Relaxed structures from a DFT study of amorphous W2N; melt-quenched

They can include metastable forms, forms that only their symmetry keeps from distorting, and reference structures, such as a clean host or a free molecule. Many lattices were held, and may come from another functional. Learned potentials proposed many of the starting structures, and made any amorphous part.

A cell of the glass (47 N and 94 W atoms), relaxed in PBEsol with its volume free:
141
Lattice="12.2092 0 0 0 12.2092 0 0 0 12.2092" pbc="T T T"
W 0.006 7.654 0.013
W 4.997 8.884 -0.001
W 2.227 9.592 0.138
W 5.833 3.307 0.257
N 9.479 4.354 0.396
W 9.805 6.342 0.378
N 6.425 5.199 0.497
W 1.58 5.178 0.599
W 7.106 7.012 0.652
N 0.091 0.015 0.753
N 4.905 1.596 0.756
W 1.345 1.659 0.795
W 11.511 10.294 0.851
W 3.762 12.151 0.947
W 9.111 11.743 1.141
N 3.616 5.232 1.216
N 6.614 9.053 1.233
N 9.507 9.674 1.176
N 9.902 1.382 1.323
W 3.108 7.321 1.364
W 10.626 3.171 1.512
N 0.049 4.257 1.594
W 1.444 11.339 2.142
W 6.08 1.201 2.412
W 5.467 5.483 2.403
N 10.194 6.266 2.369
W 10.555 8.313 2.402
N 7.563 11.726 2.402
N 5.983 3.428 2.451
W 11.308 0.486 2.624
W 1.123 8.644 2.566
W 8.07 9.525 2.636
W 3.72 9.915 2.642
W 0.072 6.08 2.661
N 4.731 11.71 2.739
W 5.648 8.149 2.801
N 1.227 1.072 2.852
N 9.431 3.833 2.95
W 0.969 3.124 3.087
W 2.962 4.883 3.109
W 8.272 6.816 3.152
N 7.756 1.987 3.334
N 3.013 2.854 3.495
W 3.235 0.826 3.554
W 11.587 10.371 3.833
W 7.629 3.989 3.862
W 6.335 11.071 3.915
N 12.026 4.459 4.033
N 1.256 7.166 4.003
W 9.677 2.135 4.066
N 5.239 1.459 4.237
W 3.365 7.252 4.16
W 9.019 11.62 4.195
W 4.884 3.443 4.325
W 10.199 5.189 4.311
N 9.784 7.159 4.658
W 0.795 0.536 4.837
W 2.001 10.025 4.8
W 6.017 5.95 4.87
W 11.83 7.737 5.074
W 7.004 8.558 5.096
W 7.153 1.458 5.209
W 1.164 5.467 5.164
N 2.731 11.895 5.16
W 9.464 9.062 5.34
W 4.688 9.404 5.266
W 2.417 2.908 5.523
N 10.462 10.845 5.517
W 11.822 3.164 5.647
N 5.223 11.242 5.818
N 7.394 4.73 5.851
N 8.561 0.212 6.001
W 4.493 0.945 6.054
W 10.778 0.562 6.232
W 3.604 5.304 6.227
W 8.591 6.366 6.168
N 1.265 8.677 6.162
W 9.046 3.416 6.339
W 7.207 10.991 6.488
W 12.012 10.078 6.66
W 5.933 3.559 6.798
W 11.069 5.402 6.961
N 2.829 1.468 7.065
N 7.567 2.292 7.136
W 5.668 7.432 7.096
W 3.173 8.606 7.104
W 2.227 11.569 7.094
W 1.073 7.098 7.401
W 0.852 1.691 7.481
N 5.357 5.471 7.544
W 10.643 7.847 7.684
W 7.968 8.354 7.829
W 1.079 4.353 7.877
W 4.718 11.061 7.891
W 8.859 0.727 7.993
W 3.463 3.149 8.083
W 9.758 10.36 8.056
W 6.148 1.126 8.212
N 0.884 10.576 8.328
W 10.669 2.839 8.364
N 5.397 2.88 8.741
W 3.843 6.329 8.73
W 9.346 5.671 8.966
W 11.82 12.112 8.969
N 1.791 6.118 9.109
W 2.864 0.672 9.249
N 3.372 8.226 9.182
N 7.405 5.302 9.433
W 5.305 8.832 9.42
W 7.509 10.655 9.363
N 4.881 0.273 9.496
W 2.554 10.004 9.463
N 7.555 0.457 9.559
W 5.577 4.643 9.589
N 9.346 3.724 9.739
W 0.076 9.221 9.657
N 0.366 4.251 9.821
W 12.039 6.249 9.823
W 0.809 2.324 10.169
W 7.173 7.197 10.177
W 9.779 8.223 10.16
W 2.497 4.524 10.3
W 8.716 1.881 10.423
W 10.06 10.971 10.619
W 2.345 7.458 10.849
N 6.109 10.232 10.862
W 4.283 11.183 10.906
W 10.857 3.967 11.048
N 4.42 3.87 11.138
W 7.954 4.508 11.262
N 11.118 9.298 11.315
W 1.403 11.892 11.331
W 3.435 1.952 11.426
N 9.166 0.308 11.516
N 7.343 2.527 11.619
W 11.085 1.238 11.667
W 4.58 5.96 11.737
N 8.585 7.759 11.716
N 11.847 5.681 11.811
N 1.896 3.285 11.859
W 7.884 9.633 11.899

A cell of the glass (47 N and 94 W atoms), relaxed in PBEsol with its volume free:
141
Lattice="12.248 0 0 0 12.248 0 0 0 12.248" pbc="T T T"
W 6.041 3.381 0.036
N 11.946 0.225 0.34
W 4.244 1.482 0.4
W 2.477 9.534 0.56
W 5.56 9.814 0.64
W 10.578 11.07 0.585
N 4.933 11.785 0.562
W 4.206 7.218 0.801
W 11.913 8.567 0.843
W 6.852 0.202 0.92
N 8.705 11.627 0.853
W 1.65 0.235 1.114
N 6.097 6.39 1.109
N 2.559 2.116 1.393
W 2.668 5.16 1.41
W 11.959 5.823 1.439
W 8.161 9.593 1.467
N 9.415 1.974 1.659
W 9.453 7.339 1.721
N 6.17 3.921 1.902
W 11.431 1.413 2.019
N 5.662 1.477 1.96
W 7.579 5.307 1.951
W 1.012 3.169 2.105
W 10.147 3.874 2.105
N 2.822 11.004 2.087
W 1.731 7.64 2.382
W 7.453 2.396 2.514
W 4.543 12.053 2.54
W 6.264 7.826 2.565
W 4.006 9.371 2.815
W 9.056 0.019 2.867
N 3.784 4.499 2.924
N 0.032 8.72 2.921
W 10.515 9.777 2.927
N 0.595 0.175 3.015
W 1.15 10.391 3.101
N 11.114 5.357 3.317
N 8.567 10.36 3.326
W 6.571 10.557 3.607
W 3.818 6.477 3.746
W 5.521 4.095 3.794
W 0.809 5.527 3.899
W 10.918 7.376 3.885
N 8.513 1.591 4.044
N 0.922 3.571 4.192
N 5.535 12.184 4.239
W 9.284 5.125 4.282
W 8.36 8.533 4.314
W 11.335 11.836 4.28
N 2.875 1.534 4.444
N 6.272 2.411 4.383
N 1.879 7.161 4.432
W 0.893 1.626 4.46
W 10.257 2.183 4.462
W 6.984 6.248 4.573
W 3.015 3.651 4.738
N 2.355 10.821 4.662
W 7.15 0.714 5.084
W 5.337 8.466 5.125
W 2.695 8.829 5.129
W 4.132 11.338 5.367
N 9.348 3.711 5.598
N 11.753 2.066 5.952
W 4.914 5.37 6.019
N 0.264 5.597 5.986
W 0.112 7.624 5.982
W 10.554 9.722 6.001
W 0.986 10.951 6.111
W 5.33 2.602 6.164
W 2.36 6.085 6.228
W 9.445 7.112 6.32
W 7.077 10.194 6.261
N 4.539 0.789 6.392
W 0.74 3.704 6.445
N 8.664 8.979 6.351
N 11.353 11.721 6.351
W 2.62 1.421 6.526
W 7.969 4.604 6.874
N 7.388 12.152 6.886
W 9.519 12.211 6.993
W 10.076 2.495 7.113
N 0.049 9.387 7.118
W 6.515 7.283 7.232
W 4.577 9.592 7.428
N 9.543 5.545 7.563
W 2.023 8.719 7.685
W 12.221 0.823 7.775
W 7.347 1.85 7.754
W 3.066 3.917 7.838
W 11.502 5.811 7.811
N 1.353 2.398 7.884
N 11.509 3.797 8.07
W 4.08 6.829 8.089
W 4.434 0.296 8.338
W 5.674 4.286 8.274
W 2.157 11.418 8.323
N 8.813 3.227 8.547
W 11.328 8.371 8.536
W 8.835 9.236 8.481
N 5.462 10.917 8.807
W 7.465 11.534 8.822
N 7.452 7.803 8.979
W 1.517 6.419 9.098
W 9.102 6.556 9.241
N 6.429 2.685 9.345
W 0.883 3.934 9.432
N 0.917 0.231 9.502
W 9.691 1.315 9.528
N 2.197 9.791 9.452
W 6.16 9.197 9.68
N 2.865 3.515 9.896
W 10.438 3.921 9.852
W 6.15 6.416 9.886
W 10.371 10.861 9.927
W 4.5 2.268 10.015
W 7.729 4.164 10.037
W 3.396 8.286 10.35
N 8.688 12.109 10.383
W 0.694 8.969 10.469
W 3.567 5.408 10.635
W 2.585 0.382 10.653
W 7.139 1.334 10.692
W 11.552 6.315 10.693
W 5.299 11.662 10.796
W 12.2 1.257 10.878
N 5.663 4.599 10.854
N 7.9 6.067 10.853
N 4.659 9.699 11.073
N 10.484 2.301 11.223
N 4.784 7.012 11.185
W 9.89 8.475 11.26
W 8.003 10.44 11.293
N 11.455 9.885 11.453
W 2.213 2.997 11.757
N 2.125 11.187 11.812
W 1.601 6.869 11.897
W 11.879 3.724 12.077
W 9.428 5.565 12.057
W 8.794 2.879 12.197
W 7.2 7.568 12.175

A cell of the glass (47 N and 94 W atoms), relaxed in PBEsol with its volume free:
141
Lattice="12.2099 0 0 0 12.2099 0 0 0 12.2099" pbc="T T T"
W 8.997 9.895 0.196
W 6.762 12.107 0.224
N 5.89 4.123 0.291
W 10.371 7.167 0.272
W 0.718 8.343 0.467
N 5.523 1.496 0.813
W 9.77 4.434 0.842
N 1.498 1.992 0.914
W 11.696 2.202 0.907
N 5.161 10.852 0.983
W 1.174 12.13 1.039
W 9.255 0.238 1.134
N 8.723 6.198 1.054
W 3.239 9.89 1.307
W 2.369 6.548 1.423
W 5.002 7.481 1.518
N 8.015 3.321 1.617
W 7.054 5.173 1.606
W 7.679 7.893 1.581
W 1.669 3.847 1.666
W 4.315 4.437 1.735
N 1.107 9.968 1.744
N 3.072 12.041 1.653
N 10.049 10.719 1.833
W 7.011 1.663 2.322
N 10.45 3.096 2.254
W 12.024 6.33 2.331
N 7.588 11.951 2.257
N 12.076 0.685 2.399
W 10.502 8.806 2.406
W 6.461 10.271 2.443
W 4.131 1.545 2.478
N 3.392 7.8 2.746
N 5.72 4.949 3.113
W 9.477 6.266 3.087
W 11.861 10.998 3.056
W 1.436 8.618 3.2
W 10.386 1.344 3.351
W 11.94 3.814 3.435
W 8.857 3.728 3.462
N 2.459 1.517 3.556
W 4.101 6.16 3.726
W 8.968 11.112 3.659
N 5.116 10.65 3.847
W 2.732 3.397 4.053
W 6.786 6.369 4.109
W 8.493 8.553 4.12
W 0.687 1.263 4.408
W 6.007 3.347 4.36
W 1.237 5.953 4.446
N 2.469 9.627 4.527
W 5.482 0.606 4.577
N 6.532 8.156 4.828
W 8.08 1.621 4.926
W 11.477 8.064 4.895
N 7.371 11.952 4.886
N 4.301 4.306 5.159
W 10.887 5.4 5.212
N 3.047 6.778 5.2
W 6.573 10.102 5.275
W 3.761 10.851 5.327
W 0.851 10.557 5.401
W 10.563 2.675 5.694
W 10.53 11.976 5.688
N 3.815 0.666 5.77
W 8.269 4.854 5.876
N 11.23 9.879 5.895
W 2.111 8.264 6.105
N 0.251 0.161 6.157
W 0.772 3.552 6.223
W 9.311 9.551 6.334
W 4.287 2.581 6.408
W 2.867 5.051 6.417
N 9.32 1.241 6.536
W 5.596 5.311 6.469
W 2.026 0.91 6.719
W 7.296 7.591 6.665
W 6.853 2.497 6.985
W 7.919 11.971 6.972
W 9.896 6.914 7.11
N 6.132 10.842 7.145
W 0.388 6.402 7.21
W 4.798 9.224 7.287
N 5.203 7.173 7.394
W 4.751 0.057 7.576
N 8.275 3.869 7.643
N 2.385 6.743 7.569
W 11.931 9.039 7.657
W 10.326 4.179 7.855
W 2.416 10.462 7.852
W 0.084 11.736 8.172
W 10.088 1.265 8.376
N 4.163 1.866 8.451
W 0.246 2.26 8.504
W 7.185 9.745 8.476
W 2.685 3.314 8.569
W 7.543 5.629 8.601
N 11.09 5.953 8.63
W 3.955 5.915 8.739
N 7.517 7.733 8.818
W 9.804 10.711 8.753
W 5.354 3.633 8.895
W 2.339 8.213 8.959
N 10.497 8.578 9.02
N 7.952 11.592 9.051
W 2.495 0.57 9.35
N 2.299 5.136 9.438
W 6.613 0.813 9.521
W 8.273 3.064 9.468
W 0.388 4.728 9.471
W 5.575 7.805 9.525
N 5.856 5.571 9.753
W 4.471 10.45 9.768
W 11.882 7.266 10.093
W 9.033 7.885 10.192
N 6.278 9.66 10.18
W 9.782 5.44 10.25
N 6.131 2.625 10.416
W 11.975 0.466 10.623
W 8.961 0.357 10.681
W 10.746 2.884 10.677
N 1.3 8.452 10.708
W 11.474 9.726 10.715
N 9.634 10.599 10.723
N 5.438 12.077 10.731
W 1.827 10.596 10.793
N 3.202 1.425 11.094
W 1.445 2.491 11.162
N 8.904 3.785 11.307
W 2.694 4.909 11.352
W 3.295 8.302 11.498
W 5.024 5.681 11.611
N 5.195 7.632 11.575
W 4.387 2.862 11.694
N 7.782 8.385 11.803
N 10.394 1.165 11.897
N 0.1 11.144 11.899
W 3.842 11.959 11.945
W 7.281 2.509 12.061
W 0.018 5.029 12.136
W 6.014 9.378 12.102
